Relaxed surfaces of Fe3Co3Rh2 (P4/mmm)

Miller indices refer to the conventional cell with roughly a = 2.9 Å, c = 11.8 Å. A slab's termination, or an adsorbate's site, needn't be the most stable one. Unless it was free, the lattice is the bulk crystal's, which may come from another functional.

A (104) slab (15 Co, 15 Fe and 10 Rh atoms, net moment 85.4 μB), relaxed in r2SCAN with the first 8 atoms held:
40
Lattice="2.8751 0 0 0 16.5533 0 0 0 22.8476" pbc="T T F"
Rh 1.438 0.118 11.33
Fe 0 14.577 11.306
Co 0 2.284 11.424
Fe 0 10.561 11.424
Co 1.438 12.573 11.369
Rh 1.438 4.451 11.518
Fe 0 6.545 11.542
Co 1.438 8.549 11.479
Fe 0 2.077 7.121
Co 1.438 0.08 7.347
Rh 1.438 4.256 7.328
Co 0 6.368 7.297
Fe 0 10.631 7.34
Fe 0 14.593 7.323
Rh 1.438 8.527 7.42
Co 1.438 12.593 7.467
Fe 0 0.07 9.227
Rh 1.438 2.195 9.263
Co 0 4.326 9.326
Co 1.438 14.605 9.319
Fe 0 8.565 9.439
Co 1.438 10.571 9.399
Fe 0 12.579 9.359
Rh 1.438 6.463 9.461
Co 1.438 10.55 13.449
Fe 0 12.557 13.408
Rh 1.438 14.659 13.386
Co 0 0.242 13.522
Co 1.438 6.517 13.528
Fe 0 8.543 13.489
Rh 1.438 2.374 13.585
Fe 0 4.499 13.621
Co 1.438 8.529 15.38
Rh 1.438 12.595 15.428
Rh 1.438 0.313 15.52
Co 1.438 4.489 15.501
Fe 0 6.529 15.524
Fe 0 10.491 15.508
Co 0 14.754 15.551
Fe 0 2.492 15.727

A (110) slab (18 Co, 18 Fe and 12 Rh atoms, net moment 101.9 μB), relaxed in r2SCAN:
48
Lattice="4.066 0 0 0 11.9061 0 0 0 24.505" pbc="T T F"
Fe 2.033 2.784 7.12
Fe 2.033 9.122 7.12
Fe 2.033 0 7.192
Rh 0 4.351 7.225
Rh 0 7.555 7.225
Co 0 1.399 7.297
Co 2.033 5.953 7.265
Co 0 10.507 7.297
Fe 0 0 9.204
Co 2.033 1.413 9.213
Fe 0 2.81 9.175
Rh 2.033 4.309 9.204
Co 0 5.953 9.174
Rh 2.033 7.597 9.204
Fe 0 9.096 9.175
Co 2.033 10.493 9.213
Fe 2.033 0 11.235
Co 0 1.411 11.245
Fe 2.033 2.809 11.235
Rh 0 4.338 11.241
Co 2.033 5.953 11.238
Rh 0 7.568 11.241
Fe 2.033 9.097 11.235
Co 0 10.495 11.245
Fe 0 0 13.27
Co 2.033 1.411 13.26
Fe 0 2.809 13.27
Rh 2.033 4.338 13.264
Co 0 5.953 13.267
Rh 2.033 7.568 13.264
Fe 0 9.097 13.27
Co 2.033 10.495 13.26
Fe 2.033 0 15.301
Co 0 1.413 15.292
Fe 2.033 2.81 15.33
Rh 0 4.309 15.301
Co 2.033 5.953 15.331
Rh 0 7.597 15.301
Fe 2.033 9.096 15.33
Co 0 10.493 15.292
Co 2.033 1.399 17.208
Co 0 5.953 17.24
Co 2.033 10.507 17.208
Fe 0 0 17.313
Rh 2.033 4.351 17.279
Rh 2.033 7.555 17.279
Fe 0 2.784 17.385
Fe 0 9.122 17.385

A (001) slab (3 Co, 3 Fe and 2 Rh atoms, net moment 17.3 μB), relaxed in r2SCAN with the first 4 atoms held:
8
Lattice="2.8751 0 0 0 2.8751 0 0 0 24.6225" pbc="T T F"
Co 1.438 1.438 10.09
Fe 0 0 11.499
Co 1.438 1.438 12.908
Fe 0 0 14.306
Rh 1.438 1.438 7.236
Fe 0 0 8.663
Rh 1.438 1.438 15.848
Co 0 0 17.418

A (103) slab (15 Co, 15 Fe and 10 Rh atoms, net moment 85.3 μB), relaxed in r2SCAN with the first 14 atoms held:
40
Lattice="2.8751 0 0 0 14.702 0 0 0 25.6441" pbc="T T F"
Rh 1.438 2.663 10.874
Fe 0 0.586 11.145
Co 1.438 13.313 11.489
Fe 0 11.329 11.827
Co 1.438 9.344 12.164
Fe 0 7.369 12.508
Rh 1.438 5.292 12.779
Co 0 3.134 12.991
Rh 1.438 0.976 13.202
Fe 0 13.602 13.473
Co 1.438 11.626 13.817
Fe 0 9.642 14.155
Co 1.438 7.657 14.492
Fe 0 5.682 14.837
Fe 0 14.628 7.293
Co 1.438 12.752 7.661
Fe 0 10.79 7.788
Rh 1.438 8.717 8.157
Co 0 6.569 8.317
Fe 0 2.35 8.748
Rh 1.438 4.497 8.67
Co 1.438 0.362 9.163
Fe 0 13.019 9.53
Co 1.438 11.03 9.83
Fe 0 9.054 10.15
Rh 1.438 6.976 10.455
Co 0 4.826 10.647
Rh 1.438 3.561 15.116
Co 0 1.431 15.348
Rh 1.438 13.99 15.524
Fe 0 11.909 15.832
Co 1.438 9.928 16.131
Fe 0 7.912 16.49
Co 1.438 5.916 16.731
Fe 0 3.962 17.214
Rh 1.438 1.77 17.316
Co 0 14.388 17.658
Rh 1.438 12.237 17.826
Fe 0 10.148 18.14
Co 1.438 8.249 18.313

A (111) slab (36 Co, 36 Fe and 24 Rh atoms, net moment 203.7 μB), relaxed in r2SCAN with the first 34 atoms held:
96
Lattice="8.132 0 0 2.033 12.0784 0 0 0 26.3639" pbc="T T F"
Co 4.066 5.184 11.178
Co 8.132 5.184 11.178
Rh 2.033 6.784 11.451
Rh 6.099 6.784 11.451
Fe 4.066 8.285 11.708
Fe 8.132 8.285 11.708
Co 2.033 9.663 11.943
Co 6.099 9.663 11.943
Fe 4.066 11.052 12.18
Fe 8.132 11.052 12.18
Co 4.066 0.362 12.417
Co 8.132 0.362 12.417
Fe 2.033 1.74 12.652
Fe 6.099 1.74 12.652
Rh 4.066 3.241 12.909
Rh 8.132 3.241 12.909
Co 2.033 4.842 13.182
Co 6.099 4.842 13.182
Rh 4.066 6.442 13.455
Rh 8.132 6.442 13.455
Fe 2.033 7.943 13.712
Fe 6.099 7.943 13.712
Co 4.066 9.321 13.947
Co 8.132 9.321 13.947
Fe 2.033 10.71 14.184
Fe 6.099 10.71 14.184
Co 2.033 0.02 14.421
Co 6.099 0.02 14.421
Fe 4.066 1.398 14.656
Fe 8.132 1.398 14.656
Rh 2.033 2.899 14.913
Rh 6.099 2.899 14.913
Co 4.066 4.499 15.186
Co 8.132 4.499 15.186
Co 8.13 5.871 7.423
Rh 2.023 7.602 7.508
Rh 6.109 7.604 7.508
Fe 8.132 9.025 7.7
Fe 4.066 9.076 7.704
Co 2.034 10.391 8.073
Co 6.097 10.393 8.075
Fe 4.064 11.774 8.211
Fe 8.133 11.765 8.212
Co 4.066 1.055 8.536
Co 8.132 1.056 8.55
Fe 2.043 2.442 8.568
Fe 6.089 2.445 8.571
Rh 8.133 3.903 8.93
Rh 4.066 4.01 8.964
Co 1.994 5.501 8.994
Co 6.139 5.499 8.992
Rh 4.067 7.067 9.405
Rh 8.131 7.172 9.496
Fe 2.048 8.64 9.687
Fe 6.084 8.641 9.688
Co 4.066 10.025 9.961
Co 8.132 10.026 9.959
Fe 2.031 11.415 10.187
Fe 6.101 11.42 10.187
Co 2.038 0.732 10.428
Co 6.094 0.733 10.426
Fe 4.065 2.129 10.62
Fe 8.132 2.083 10.659
Rh 2.018 3.624 10.876
Rh 6.114 3.624 10.877
Rh 2.018 6.059 15.487
Rh 6.114 6.059 15.488
Fe 4.067 7.554 15.744
Fe 8.132 7.6 15.705
Co 2.038 8.95 15.938
Co 6.094 8.951 15.936
Fe 4.064 10.341 16.177
Fe 8.134 10.347 16.177
Co 2.033 11.736 16.405
Co 6.099 11.737 16.403
Fe 2.048 1.042 16.675
Fe 6.084 1.043 16.677
Rh 8.133 2.511 16.868
Rh 4.065 2.616 16.959
Co 1.993 4.184 17.372
Co 6.138 4.182 17.37
Rh 4.066 5.673 17.4
Rh 8.131 5.78 17.434
Fe 2.043 7.238 17.793
Fe 6.089 7.241 17.796
Co 4.066 8.628 17.828
Co 8.132 8.627 17.814
Fe 2.032 9.997 18.152
Fe 6.1 9.988 18.153
Co 4.068 11.369 18.289
Co 8.131 11.37 18.291
Fe 4.066 0.607 18.66
Fe 8.132 0.658 18.664
Rh 2.023 2.079 18.855
Rh 6.109 2.081 18.856
Co 8.134 3.812 18.941
